Relaxed crystal structures

TiN3 (P4/mmm), relaxed in r2SCAN:
{"group": "P4/mmm", "cell": {"a": 2.883, "c": 5.373}, "sites": [["Ti", "1a", 0, 0, 0], ["N", "1c", 0.5, 0.5, 0], ["N", "2g", 0, 0, 0.3956]]}

TiN2 (I4/mmm), relaxed in r2SCAN:
{"group": "I4/mmm", "cell": {"a": 2.938, "c": 15.122}, "sites": [["Ti", "4e", 0, 0, 0.1804], ["N", "4e", 0, 0, 0.3169], ["N", "4e", 0, 0, 0.0372]]}

TiN3 (P4/nmm), relaxed in r2SCAN:
{"group": "P4/nmm", "origin": 2, "cell": {"a": 2.957, "c": 11.352}, "sites": [["Ti", "2c", 0.25, 0.25, 0.0896], ["N", "2c", 0.25, 0.25, 0.9089], ["N", "2c", 0.25, 0.25, 0.2855], ["N", "2c", 0.25, 0.25, 0.3827]]}

Ti3N5 (P4/mmm), relaxed in r2SCAN:
{"group": "P4/mmm", "cell": {"a": 2.947, "c": 9.644}, "sites": [["N", "1a", 0, 0, 0], ["Ti", "1c", 0.5, 0.5, 0], ["Ti", "2g", 0, 0, 0.2239], ["N", "2h", 0.5, 0.5, 0.2166], ["N", "2g", 0, 0, 0.4414]]}

Ti3N5 (P4/mmm), relaxed in PBEsol:
{"group": "P4/mmm", "cell": {"a": 2.931, "c": 9.56}, "sites": [["N", "1a", 0, 0, 0], ["Ti", "1c", 0.5, 0.5, 0], ["Ti", "2g", 0, 0, 0.2224], ["N", "2h", 0.5, 0.5, 0.2181], ["N", "2g", 0, 0, 0.4407]]}

Ti3N7 (I4/mmm), relaxed in r2SCAN:
{"group": "I4/mmm", "cell": {"a": 2.96, "c": 26.577}, "sites": [["N", "2a", 0, 0, 0], ["Ti", "2b", 0, 0, 0.5], ["Ti", "4e", 0, 0, 0.0792], ["N", "4e", 0, 0, 0.4205], ["N", "4e", 0, 0, 0.1613], ["N", "4e", 0, 0, 0.2029]]}

Ti11N20 (P4/mmm), relaxed in r2SCAN:
{"group": "P4/mmm", "cell": {"a": 5.876, "c": 9.619}, "sites": [["Ti", "2f", 0, 0.5, 0], ["Ti", "1c", 0.5, 0.5, 0], ["Ti", "8r", 0.2452, 0.2452, 0.213], ["N", "4j", 0.254, 0.254, 0], ["N", "2g", 0, 0, 0.2266], ["N", "4i", 0, 0.5, 0.2176], ["N", "2h", 0.5, 0.5, 0.2146], ["N", "8r", 0.2507, 0.2507, 0.4419]]}

TiNbN4 (Cmcm), relaxed in r2SCAN:
{"group": "Cmcm", "cell": {"a": 4.226, "b": 15.269, "c": 4.221}, "sites": [["Ti", "4c", 0, 0.075, 0.25], ["Nb", "4c", 0, 0.425, 0.25], ["N", "4c", 0, 0.9378, 0.25], ["N", "4c", 0, 0.5684, 0.25], ["N", "4c", 0, 0.2118, 0.25], ["N", "4c", 0, 0.2867, 0.25]]}

TiNb4N14 (Cmmm), relaxed in r2SCAN:
{"group": "Cmmm", "cell": {"a": 4.258, "b": 27.098, "c": 4.254}, "sites": [["Ti", "2a", 0, 0, 0], ["N", "2b", 0.5, 0, 0], ["N", "2d", 0, 0, 0.5], ["Nb", "4i", 0, 0.4274, 0], ["Nb", "4j", 0, 0.0726, 0.5], ["N", "4i", 0, 0.0799, 0], ["N", "4j", 0, 0.415, 0.5], ["N", "4i", 0, 0.337, 0], ["N", "4i", 0, 0.2964, 0], ["N", "4j", 0, 0.163, 0.5], ["N", "4j", 0, 0.2037, 0.5]]}

TiNb4N10 (P4/mmm), relaxed in r2SCAN:
{"group": "P4/mmm", "cell": {"a": 4.25, "c": 9.805}, "sites": [["Ti", "1a", 0, 0, 0], ["N", "2f", 0, 0.5, 0], ["Nb", "4i", 0, 0.5, 0.2028], ["N", "2g", 0, 0, 0.2167], ["N", "2h", 0.5, 0.5, 0.2321], ["N", "4i", 0, 0.5, 0.4429]]}

Ti3N5 (P4/nmm), relaxed in r2SCAN:
{"group": "P4/nmm", "origin": 2, "cell": {"a": 2.952, "c": 19.331}, "sites": [["Ti", "2c", 0.25, 0.25, 0.0543], ["Ti", "2c", 0.25, 0.25, 0.3336], ["Ti", "2c", 0.25, 0.25, 0.5569], ["N", "2c", 0.25, 0.25, 0.9477], ["N", "2c", 0.25, 0.25, 0.1662], ["N", "2c", 0.25, 0.25, 0.2244], ["N", "2c", 0.25, 0.25, 0.4443], ["N", "2c", 0.25, 0.25, 0.6634]]}

Ti23N40 (I4/mmm), relaxed in r2SCAN:
{"group": "I4/mmm", "cell": {"a": 8.33, "c": 19.221}, "sites": [["Ti", "2b", 0, 0, 0.5], ["Ti", "4c", 0, 0.5, 0], ["Ti", "8h", 0.2418, 0.2418, 0], ["Ti", "16n", 0, 0.2425, 0.109], ["Ti", "16n", 0, 0.2525, 0.3908], ["N", "8i", 0.2527, 0, 0], ["N", "8j", 0.2495, 0.5, 0], ["N", "4e", 0, 0, 0.1144], ["N", "4e", 0, 0, 0.3912], ["N", "8g", 0, 0.5, 0.1085], ["N", "16m", 0.2503, 0.2503, 0.1085], ["N", "16n", 0, 0.2494, 0.221], ["N", "16n", 0, 0.2505, 0.2794]]}

Ti3N5 (I4/m), relaxed in r2SCAN:
{"group": "I4/m", "cell": {"a": 6.582, "c": 23.548}, "sites": [["Ti", "4e", 0, 0, 0.1154], ["Ti", "16i", 0.4026, 0.2052, 0.1191], ["Ti", "16i", 0.1107, 0.299, 0.207], ["N", "4e", 0, 0, 0.0239], ["N", "16i", 0.3976, 0.1989, 0.0236], ["N", "4e", 0, 0, 0.3881], ["N", "16i", 0.1006, 0.3008, 0.1172], ["N", "4e", 0, 0, 0.2008], ["N", "16i", 0.3987, 0.1914, 0.2048]]}

Ti3N5 (P4/nmm), relaxed in r2SCAN:
{"group": "P4/nmm", "origin": 2, "cell": {"a": 2.976, "c": 19.683}, "sites": [["Ti", "2c", 0.25, 0.25, 0.2679], ["Ti", "2c", 0.25, 0.25, 0.0537], ["Ti", "2c", 0.25, 0.25, 0.8376], ["N", "2c", 0.25, 0.25, 0.162], ["N", "2c", 0.25, 0.25, 0.9461], ["N", "2c", 0.25, 0.25, 0.731], ["N", "2c", 0.25, 0.25, 0.3791], ["N", "2c", 0.25, 0.25, 0.4353]]}
